Relaxed structures: SrGa6

In SrGa6, every Ga atom was replaced by Al, Si or Zn. Each began in the structure of SrGa6, and the atoms and the lattice relaxed within its symmetry.

SrGa6 (P4/mmm), relaxed in rMS-RPBEl (VASP):
{"group": "P4/mmm", "cell": {"a": 4.333, "c": 7.882}, "sites": [["Ga", "2h", 0.5, 0.5, 0.1619], ["Ga", "4i", 0, 0.5, 0.3434], ["Sr", "1a", 0, 0, 0]]}

SrAl6 (P4/mmm), unstable to distortion according to a learned potential, relaxed in rMS-RPBEl (VASP):
{"group": "P4/mmm", "cell": {"a": 4.378, "c": 8.212}, "sites": [["Al", "2h", 0.5, 0.5, 0.1603], ["Al", "4i", 0, 0.5, 0.343], ["Sr", "1a", 0, 0, 0]]}

SrSi6 (P4/mmm), unstable to distortion according to a learned potential, relaxed in PBEsol (VASP):
{"group": "P4/mmm", "cell": {"a": 3.895, "c": 8.673}, "sites": [["Si", "2h", 0.5, 0.5, 0.1866], ["Si", "4i", 0, 0.5, 0.3593], ["Sr", "1a", 0, 0, 0]]}

SrSi6 (P4/mmm), unstable to distortion according to a learned potential, relaxed in rMS-RPBEl (VASP):
{"group": "P4/mmm", "cell": {"a": 3.935, "c": 8.922}, "sites": [["Si", "2h", 0.5, 0.5, 0.202], ["Si", "4i", 0, 0.5, 0.3651], ["Sr", "1a", 0, 0, 0]]}

SrZn6 (P4/mmm), unstable to distortion according to a learned potential, relaxed in PBEsol (VASP):
{"group": "P4/mmm", "cell": {"a": 4.04, "c": 8.197}, "sites": [["Sr", "1a", 0, 0, 0], ["Zn", "2h", 0.5, 0.5, 0.1599], ["Zn", "4i", 0, 0.5, 0.3492]]}

SrZn6 (P4/mmm), unstable to distortion according to a learned potential, relaxed in rMS-RPBEl (VASP):
{"group": "P4/mmm", "cell": {"a": 4.137, "c": 8.282}, "sites": [["Sr", "1a", 0, 0, 0], ["Zn", "2h", 0.5, 0.5, 0.1661], ["Zn", "4i", 0, 0.5, 0.3497]]}

SrAl6 (P4/mmm), held on the lattice of SrGa6, relaxed in r2SCAN (VASP):
{"group": "P4/mmm", "cell": {"a": 4.335, "c": 7.758}, "sites": [["Al", "2h", 0.5, 0.5, 0.1606], ["Al", "4i", 0, 0.5, 0.3403], ["Sr", "1a", 0, 0, 0]]}

SrAl6 (P4/mmm), held on the lattice of SrGa6, relaxed in PBEsol (VASP):
{"group": "P4/mmm", "cell": {"a": 4.284, "c": 7.769}, "sites": [["Al", "2h", 0.5, 0.5, 0.1586], ["Al", "4i", 0, 0.5, 0.3404], ["Sr", "1a", 0, 0, 0]]}

SrAl6 (P4/mmm), held on the lattice of SrGa6, relaxed in rMS-RPBEl (VASP):
{"group": "P4/mmm", "cell": {"a": 4.335, "c": 7.883}, "sites": [["Al", "2h", 0.5, 0.5, 0.16], ["Al", "4i", 0, 0.5, 0.3412], ["Sr", "1a", 0, 0, 0]]}
